Relaxed structures: amorphous Si56Zr23B21 oxide

A learned potential made each cell by melting and quenching, and DFT then relaxed it at 0 K.

A cell of the glass, with its volume free (B8O68Si20Zr8), relaxed in r2SCAN+rVV10:
104
Lattice="11.305 0 0 0 11.305 0 0 0 11.305" pbc="T T T"
O 9.074 7.418 0.005
O 9.648 1.841 0.14
O 9.155 10.148 0.136
O 4.25 8.52 0.171
O 6.43 9.921 0.216
O 3.589 5.994 0.312
Zr 8.973 5.52 0.437
O 0.993 8.522 0.386
Zr 7.685 0.092 0.617
O 4.191 2.681 0.726
O 10.721 4.787 0.918
Si 2.616 2.576 0.99
Si 4.017 7.307 1.183
O 1.922 3.949 1.418
B 9.878 1.706 1.499
O 7.462 5.359 1.654
Si 0.662 4.772 1.917
Si 1.554 8.746 1.876
O 5.304 6.891 2.038
O 1.854 10.324 2.049
O 8.918 0.984 2.16
O 2.25 1.538 2.168
O 10.926 2.23 2.168
O 2.897 7.917 2.189
O 4.31 0.048 2.389
O 1.104 6.224 2.382
O 6.64 0.237 2.45
Si 2.755 0.134 2.744
Si 6.489 6.078 2.734
B 5.508 10.773 2.668
O 0.39 8.537 3.039
O 5.582 9.563 3.267
O 0.137 4.29 3.438
O 9.735 6.564 3.439
B 8.742 7.475 3.481
O 9.051 8.857 3.505
O 7.396 7.174 3.564
Si 10.859 2.774 3.744
O 5.849 4.925 3.66
Zr 7.81 1.257 4.006
Si 10.553 9.207 4
O 6.392 2.625 4.063
O 9.34 2.603 4.229
Zr 0.396 6.412 4.261
O 2.562 0.054 4.397
B 6.426 3.941 4.414
O 10.843 10.709 4.424
O 0.588 2.103 4.755
O 2.16 7.231 5.071
O 7.421 10.927 5.056
Zr 5.954 9.616 5.195
O 10.806 8.156 5.271
B 3.469 0.386 5.434
O 7.078 4.341 5.554
O 4.6 11.022 5.646
O 4.469 8.002 5.67
Zr 0.493 0.456 5.844
B 3.094 7.829 5.799
O 11.016 5.343 5.863
O 2.964 1.402 6.232
O 7.936 1.99 6.529
B 9.905 5.359 6.628
Si 7.756 3.605 6.815
Si 10.26 7.946 6.818
O 10.201 0.736 6.921
O 9.403 6.598 7.038
O 6.697 8.819 7.041
O 9.311 9.215 7.005
O 4.187 3.752 7.079
O 9.217 4.244 7.053
O 2.826 8.336 7.145
O 1.286 10.378 7.086
Si 3.414 2.364 7.501
Si 8.777 1.054 7.597
O 5.647 6.001 7.637
O 0.319 7.912 7.649
Zr 4.813 7.78 7.892
Si 1.5 8.999 7.873
Si 7.95 9.471 7.865
O 7.867 11.082 7.995
O 6.713 3.687 8.061
Si 5.301 4.494 8.062
O 1.959 2.669 8.182
O 4.396 1.623 8.513
O 9.008 1.901 8.942
O 3.571 6.756 9.103
O 5.227 9.203 9.196
O 8.195 8.799 9.309
O 1.748 9.113 9.478
Si 1.458 3.194 9.641
O 4.66 4.423 9.6
O 11.163 3.197 9.671
O 2.056 4.681 9.908
O 10.77 8.891 9.917
Si 9.654 2.806 10.096
Si 3.458 5.499 10.082
O 8.777 4.136 10.348
B 0.742 8.854 10.39
Zr 4.877 1.65 10.453
Si 9.266 8.828 10.544
Si 5.037 9.701 10.727
O 6.774 1.405 10.778
O 2.026 2.173 10.795
O 4.252 11.125 10.77

A cell of the glass, with its volume free (B6O63Si19Zr8), relaxed in r2SCAN+rVV10:
96
Lattice="10.9774 0 0 0 10.9774 0 0 0 10.9774" pbc="T T T"
O 7.028 3.462 0.145
Zr 3.823 0.596 0.178
Si 0.16 3.26 0.354
O 7.315 8.652 0.404
O 1.758 9.983 0.384
O 9.741 10.004 0.373
O 9.182 6.965 0.611
Zr 4.015 5.603 0.7
O 0.551 7.594 0.746
O 7.539 0.253 0.812
O 1.673 2.984 0.918
O 3.177 8.002 0.986
B 10.378 7.028 1.182
Si 1.663 8.631 1.288
O 10.44 4.05 1.623
Si 6.564 3.567 1.693
O 5.278 4.503 1.82
O 2.934 0.953 1.919
O 5.249 10.74 2.04
Si 6.679 0.517 2.147
Si 1.959 2.143 2.314
Zr 8.038 7.323 2.34
O 6.395 2.089 2.352
O 2.854 5.467 2.361
O 10.31 6.528 2.544
O 7.719 4.275 2.598
O 0.535 1.556 2.844
O 6.103 7.92 2.816
O 1.217 9.089 2.773
Si 10.614 4.984 2.91
B 2.305 4.54 3.13
O 2.692 3.225 3.271
O 8.821 8.787 3.293
O 8.96 2.153 3.469
O 7.267 10.78 3.54
O 1.035 4.831 3.708
O 3.325 9.141 3.72
B 2.051 9.579 3.749
Si 8.337 3.576 3.934
Zr 5.174 9.636 3.877
Si 10.352 1.454 3.991
O 7.365 6.444 4.086
B 6.358 7.353 4.141
O 9.665 4.533 4.159
Si 8.56 10.023 4.329
O 9.893 10.919 4.279
O 1.629 10.463 4.712
O 5.762 8.041 5.127
O 10.837 2.261 5.281
O 7.493 3.536 5.298
O 5.049 10.912 5.387
O 8.146 9.637 5.836
Zr 0.282 4.114 5.88
O 2.236 4.218 5.881
O 10.36 5.897 6.292
Si 1.772 10.242 6.316
O 4.739 4.517 6.65
O 0.681 9.077 6.631
O 3.211 9.619 6.729
Zr 6.649 4.424 6.883
Si 4.58 10.501 6.876
O 7.714 6.148 7.039
O 1.664 0.696 7.122
Si 3.203 4.342 7.15
Si 9.292 6.27 7.415
O 5.722 9.672 7.623
Zr 7.518 9.018 7.733
O 4.202 0.809 7.799
O 10.933 3.68 7.802
O 9.534 7.894 7.788
O 2.788 5.703 7.902
Si 0.078 8.536 8.028
O 2.922 3.016 8.068
Si 2.736 1.415 8.154
O 6.565 3.345 8.529
O 9.525 5.36 8.739
O 0.896 7.32 8.704
B 10.512 4.405 8.868
O 10.939 9.881 8.889
Si 2.32 6.636 9.108
O 6.935 7.671 9.198
O 3.337 7.919 9.28
O 8.034 10.166 9.298
O 2.305 0.966 9.687
Si 5.84 3.323 9.99
O 0.096 4.27 10.103
O 4.817 4.57 10.136
O 5.021 1.961 10.441
B 6.602 7.87 10.449
Zr 0.257 0.008 10.465
O 2.401 5.827 10.489
O 4.591 9.881 10.477
Si 4.071 8.4 10.618
O 10.526 1.834 10.897
Si 8.192 10.03 10.904
O 5.347 7.362 10.97

A cell of the glass, with its volume free (B8O66Si19Zr8), relaxed in r2SCAN+rVV10:
101
Lattice="11.1989 0 0 0 11.1989 0 0 0 11.1989" pbc="T T T"
Si 8.102 0.293 0.034
O 4.645 10.36 0.014
B 9.346 2.633 0.213
O 10.515 3.333 0.182
B 0.673 7.668 0.184
Si 3.719 0.484 0.276
Zr 6.645 6.878 0.322
B 4.555 3.022 0.36
O 8.453 7.524 0.536
O 10.917 8.545 0.634
O 8.169 3.177 0.679
Si 9.35 8.836 0.81
O 1.559 7.075 1.05
O 7.461 0.528 1.5
O 6.72 5.277 1.495
O 4.707 3.044 1.696
O 3.517 0.641 1.841
Si 7.704 4.096 1.92
O 9.086 9.297 2.34
O 6.535 8.495 2.371
Si 1.28 6.831 2.63
O 9.016 4.56 2.666
O 4.64 6.826 2.739
O 11.026 6.145 2.771
O 6.895 3.073 3.005
O 4.018 9.455 2.992
Si 5.223 3.03 3.19
Si 5.12 8.324 3.19
O 1.311 0.416 3.347
O 2.358 5.779 3.263
O 1.278 8.285 3.334
Si 7.881 8.888 3.337
Zr 7.86 0.895 3.407
O 9.78 1.086 3.504
Si 10.361 4.865 3.48
O 0.124 3.594 3.725
Zr 3.195 11.146 3.656
Si 3.883 5.81 3.789
O 4.599 4.354 3.9
O 4.956 1.647 4.018
O 7.434 10.285 4.068
Si 11.138 0.446 4.208
O 8.253 7.573 4.166
O 10.733 10.09 4.47
Si 0.618 8.897 4.7
O 5.445 8.281 4.79
O 9.898 5.132 5.029
O 3.923 6.516 5.267
O 7.381 1.619 5.405
O 1.882 9.687 5.378
O 0.259 1.326 5.536
O 11.154 7.703 5.501
B 4.494 7.73 5.612
Zr 10.937 3.248 5.692
O 3.858 11.182 5.704
Zr 9.275 7.011 5.797
Zr 5.462 1.073 6.162
B 8.06 2.122 6.539
O 9.165 2.83 6.459
O 8.794 8.806 6.52
O 4.055 8.424 6.695
O 4.587 2.561 7.041
O 0.717 4.32 7.024
Zr 2.715 10.061 7.162
O 8.205 6.146 7.304
O 5.961 10.991 7.634
O 7.419 1.843 7.741
O 11.093 6.426 7.801
O 5.683 6.798 7.91
O 1.87 8.211 7.915
B 3.619 2.478 7.988
B 0.183 5.091 8.007
Si 8.906 9.162 8.063
O 3.028 1.241 8.234
O 8.602 10.742 8.268
O 1.23 10.801 8.306
Si 7.23 6.753 8.423
Si 7.232 0.367 8.464
O 3.194 3.572 8.637
Zr 3.982 7.477 8.591
Si 0.437 7.774 8.562
O 10.413 8.826 8.582
O 7.772 8.265 8.851
O 3.865 9.509 9.106
Si 1.729 0.817 9.22
O 11.06 4.563 9.22
O 0.695 2.035 9.432
O 3.1 5.987 9.499
O 7.087 5.985 9.868
Si 3.138 4.471 9.97
O 6.991 0.502 10.057
O 0.799 7.37 10.08
Si 0.435 3.438 10.219
B 4.555 9.373 10.298
O 5.08 8.085 10.498
O 2.319 0.349 10.656
O 1.842 3.978 10.831
O 4.423 1.844 10.88
O 4.448 4.222 10.901
O 9.327 1.346 10.983
O 8.792 10.036 11.08

A cell of the glass, with its volume free (B8O68Si20Zr8), relaxed in r2SCAN+rVV10:
104
Lattice="11.3542 0 0 0 11.3542 0 0 0 11.3542" pbc="T T T"
Si 6.798 2.565 0.164
O 11.334 10.209 0.361
Si 3.992 1.731 0.736
Si 2.22 4.111 0.837
O 3.048 5.491 0.986
O 9.965 1.717 1.202
Si 4.587 5.933 1.317
O 3.152 2.928 1.408
O 8.194 8.654 1.554
O 0.853 4.277 1.681
B 10.968 10.047 1.662
O 6.89 2.387 1.788
O 4.679 0.932 1.971
O 5.381 4.792 2.14
O 4.524 7.24 2.303
O 0.026 8.906 2.276
B 9.97 0.998 2.36
O 10.191 10.961 2.362
O 9.03 6.133 2.501
Si 5.926 1.514 2.817
Si 0.66 4.933 3.111
B 9.263 4.984 3.114
O 0.761 6.531 3.098
Zr 8.246 7.86 3.31
O 6.769 0.288 3.424
Si 0.102 7.924 3.546
O 5.978 9.112 3.496
O 9.767 1.513 3.607
O 8.299 4.122 3.556
O 10.507 4.495 3.596
Si 5.177 7.682 3.72
Zr 6.239 4.369 3.839
O 6.585 6.771 3.915
O 5.528 2.532 3.984
O 1.735 4.267 4.115
O 10.044 7.82 4.294
Si 6.678 10.321 4.344
O 8.258 9.823 4.367
O 0.302 10.796 4.523
O 1.214 8.552 4.605
O 4.048 7.843 4.867
B 1.174 9.909 4.976
O 5.005 5.199 5.102
Zr 9.77 11.131 5.068
Zr 9.381 3.157 5.204
Si 1.785 4.31 5.724
O 7.436 3.575 5.808
O 6.148 10.493 5.813
O 2.149 10.157 5.882
O 3.713 0.531 6.099
O 9.402 1.415 6.109
O 1.345 5.847 6.127
B 2.475 0.136 6.317
O 0.84 3.091 6.277
O 10.009 4.708 6.333
Zr 2.628 7.778 6.304
O 3.207 3.978 6.392
Si 4.455 4.996 6.573
O 10.033 9.904 6.656
O 1.443 0.872 6.843
B 1.406 2.189 7.216
O 3.965 6.407 7.219
Si 6.79 3.261 7.273
O 0.421 7.905 7.264
Zr 5.242 0.1 7.383
O 6.185 1.805 7.385
Zr 10.995 5.915 7.484
O 5.624 4.409 7.562
Si 10.54 8.868 7.744
O 3.061 8.866 7.842
O 9.442 7.58 8.018
O 1.846 2.643 8.406
O 7.952 3.396 8.379
O 3.774 0.418 8.735
O 0.863 5.068 8.709
O 6.858 6.692 8.754
O 6.045 10.157 8.771
Si 8.383 6.891 9.141
Si 2.03 4.045 9.233
O 3.501 4.701 9.244
O 9.186 5.444 9.24
B 3.096 8.769 9.214
O 10.867 9.563 9.162
Zr 4.895 6.188 9.361
Si 8.545 4.01 9.732
O 3.743 7.718 9.762
O 2.56 9.785 9.983
O 10.363 0.686 10.086
B 5.849 9.944 10.09
Si 3.495 11.11 10.154
O 9.794 3.187 10.335
Si 10.406 10.457 10.414
O 8.691 7.552 10.569
O 1.675 3.685 10.754
O 6.543 8.999 10.819
O 8.891 10.118 10.848
O 4.897 10.603 10.824
O 7.895 1.495 10.921
O 7.348 3.99 10.87
Si 9.523 1.725 10.992
O 5.236 2.305 11.147
O 2.953 0.827 11.25
O 5.348 6.126 11.27
Si 8.038 8.833 11.32

A cell of the glass, with its volume free (B6O63Si19Zr8), relaxed in r2SCAN+rVV10:
96
Lattice="10.9657 0 0 0 10.9657 0 0 0 10.9657" pbc="T T T"
Si 3.129 6.056 0.078
O 8.173 3.596 0.183
O 6.389 1.758 0.313
Si 4.497 9.22 0.278
Si 2.737 3.241 0.395
Si 6.604 3.329 0.443
O 3.594 4.595 0.604
Si 6.515 0.25 0.794
O 6.72 6.622 0.85
O 4.997 10.687 0.756
O 9.722 0.457 1.024
O 0.841 8.049 1.109
O 2.672 6.605 1.558
O 4.768 8.301 1.586
O 2.684 2.395 1.753
O 6.022 3.813 1.842
B 1.696 7.528 2.009
O 7.357 0.012 2.149
Si 5.898 7.266 2.06
Si 8.993 0.026 2.379
O 5.028 6.129 2.895
O 9.599 9.579 2.887
O 6.9 7.967 3.096
Si 5.631 4.591 3.208
O 1.806 7.675 3.369
O 9.231 1.133 3.512
O 3.885 0.475 3.739
Zr 3.07 2.248 3.702
O 4.215 3.987 3.781
O 6.908 4.799 4.093
Zr 2.996 6.207 4.088
O 9.526 4.042 4.15
O 9.35 7.255 4.207
Si 9.483 8.835 4.322
O 1.028 2.001 4.41
Si 6.738 8.56 4.585
O 5.392 9.409 4.617
O 1.529 5.066 4.756
Zr 9.894 2.32 4.862
Zr 8.599 5.572 5.026
O 8.053 9.428 4.958
Si 4.37 10.582 5.014
O 10.656 9.308 5.368
B 1.519 2.554 5.626
O 6.659 7.264 5.59
O 2.829 2.498 5.793
O 3.607 6.681 5.842
O 3.15 9.85 5.798
O 5.112 0.671 6.001
Si 0.718 4.947 6.193
O 8.227 2.465 6.287
O 0.534 3.254 6.334
O 10.215 5.525 6.27
O 10.029 0.728 6.43
O 7.616 4.775 6.722
Si 10.662 10.22 6.691
B 6.92 7.219 6.96
B 7.919 3.566 7.102
O 8.274 7.431 7.236
O 1.645 5.51 7.366
Si 2.706 9.841 7.361
O 1.151 10.386 7.358
Si 5.141 0.669 7.623
O 9.424 9.722 7.718
Zr 8.398 0.926 7.782
Zr 3.298 6.392 7.854
O 5.942 7.029 7.871
O 6.61 0.04 7.995
O 2.603 8.405 8.095
O 3.819 10.799 8.117
O 5.209 2.177 8.198
O 4.118 4.599 8.305
Si 9.124 8.209 8.391
O 8.08 3.112 8.457
O 10.497 7.709 8.977
Si 4.601 3.339 9.144
O 9.304 0.921 9.449
O 8.168 5.553 9.448
O 7.901 8.356 9.522
O 10.299 3.814 9.67
Si 8.723 4.076 9.69
Zr 6.42 6.473 9.832
O 2.032 6.442 9.919
O 3.516 2.565 10.092
O 5.829 4.013 10.11
Zr 1.165 8.391 10.123
B 7.009 9.251 10.074
O 4.435 6.551 10.198
O 5.73 8.741 10.16
O 0.269 10.184 10.172
B 0.318 3.172 10.366
Si 10.436 0.537 10.548
O 0.451 1.827 10.533
O 7.391 10.389 10.645
O 3.036 9.123 10.69
O 1.311 3.903 10.924

A cell of the glass, with its volume free (B8O66Si19Zr8), relaxed in r2SCAN+rVV10:
101
Lattice="11.4299 0 0 0 11.4299 0 0 0 11.4299" pbc="T T T"
O 6.278 1.264 0.312
O 8.27 2.839 0.321
O 4.649 3.685 0.292
O 10.787 3.853 0.266
O 0.253 8.435 0.321
O 8.025 10.229 0.274
O 10.079 1.214 0.361
Si 6.229 6.603 0.714
Si 9.808 2.719 0.872
Si 0.674 4.557 0.878
Zr 6.417 3.38 1.068
O 7.024 5.265 1.071
O 7.031 7.908 1.192
O 4.405 11.104 1.223
O 4.742 6.415 1.416
O 1.678 3.444 1.489
Si 7.933 9.207 1.519
O 2.429 7.045 1.648
B 3.809 7.357 1.649
Si 11.033 8.942 1.736
O 9.448 8.711 1.845
O 4.211 8.616 1.86
O 11.372 10.518 1.989
O 0.341 5.568 2.123
O 1.39 0.963 2.181
B 1.18 11.057 2.189
Si 3.827 10.107 2.332
O 2.22 10.191 2.393
O 9.771 2.979 2.474
Si 1.736 2.424 2.754
O 5.853 2.814 2.832
Si 1.226 6.756 2.77
O 7.244 9.983 2.767
O 0.303 8.061 2.932
O 3.205 2.51 3.41
O 4.5 10.283 3.777
O 0.579 2.754 3.856
Si 10.378 2.712 3.951
Si 4.696 2.835 3.95
O 1.912 6.314 4.159
O 9.84 1.196 4.306
Zr 6.302 9.946 4.49
O 4.779 4.277 4.681
O 9.364 10.099 4.886
O 5.098 1.605 4.967
O 7.011 8.211 4.958
O 9.862 3.754 5.058
O 7.406 0.186 5.262
Si 9.113 0.217 5.329
O 9.519 7.771 5.426
O 7.594 5.728 5.484
B 1.931 6.382 5.522
O 7.474 2.605 5.634
B 9.926 9.065 5.598
Si 7.993 7.257 5.774
Si 6.416 1.452 5.872
O 4.835 7.33 6.102
O 1.198 7.35 6.194
Zr 4.893 5.346 6.311
O 2.706 5.511 6.251
Zr 8.413 4.118 6.397
O 10.817 9.415 6.58
O 5.359 9.938 6.56
O 9.507 0.605 6.83
Si 4.639 8.588 7.088
O 6.015 1.068 7.356
O 4.084 3.675 7.429
O 6.334 4.217 7.449
O 7.958 7.287 7.427
O 3.042 8.734 7.408
Si 1.698 7.892 7.647
O 7.857 9.603 7.824
O 0.593 3.854 7.896
O 9.631 3.854 7.928
B 10.285 0.696 7.972
B 10.828 3.209 8.054
B 5.305 3.563 8.119
B 8.436 8.414 8.06
Zr 2.353 4.647 8.247
Si 10.753 9.457 8.204
O 10.853 1.853 8.362
Zr 6.422 10.855 8.431
O 4.276 5.974 8.531
O 5.31 8.377 8.583
O 0.785 8.858 8.637
O 1.674 6.619 8.689
O 9.651 8.388 8.738
O 10.601 10.982 8.685
O 7.896 0.517 9.255
O 5.365 3.034 9.359
Si 4.748 7.15 9.55
O 2.771 3.595 9.83
O 5.391 10.785 10.135
Si 4.091 2.928 10.422
O 5.948 6.731 10.541
O 3.488 7.702 10.458
Zr 1.565 7.351 10.724
O 3.821 1.367 10.757
Zr 8.224 0.672 11.132
O 1.26 5.481 11.113
Si 4.965 0.363 11.318
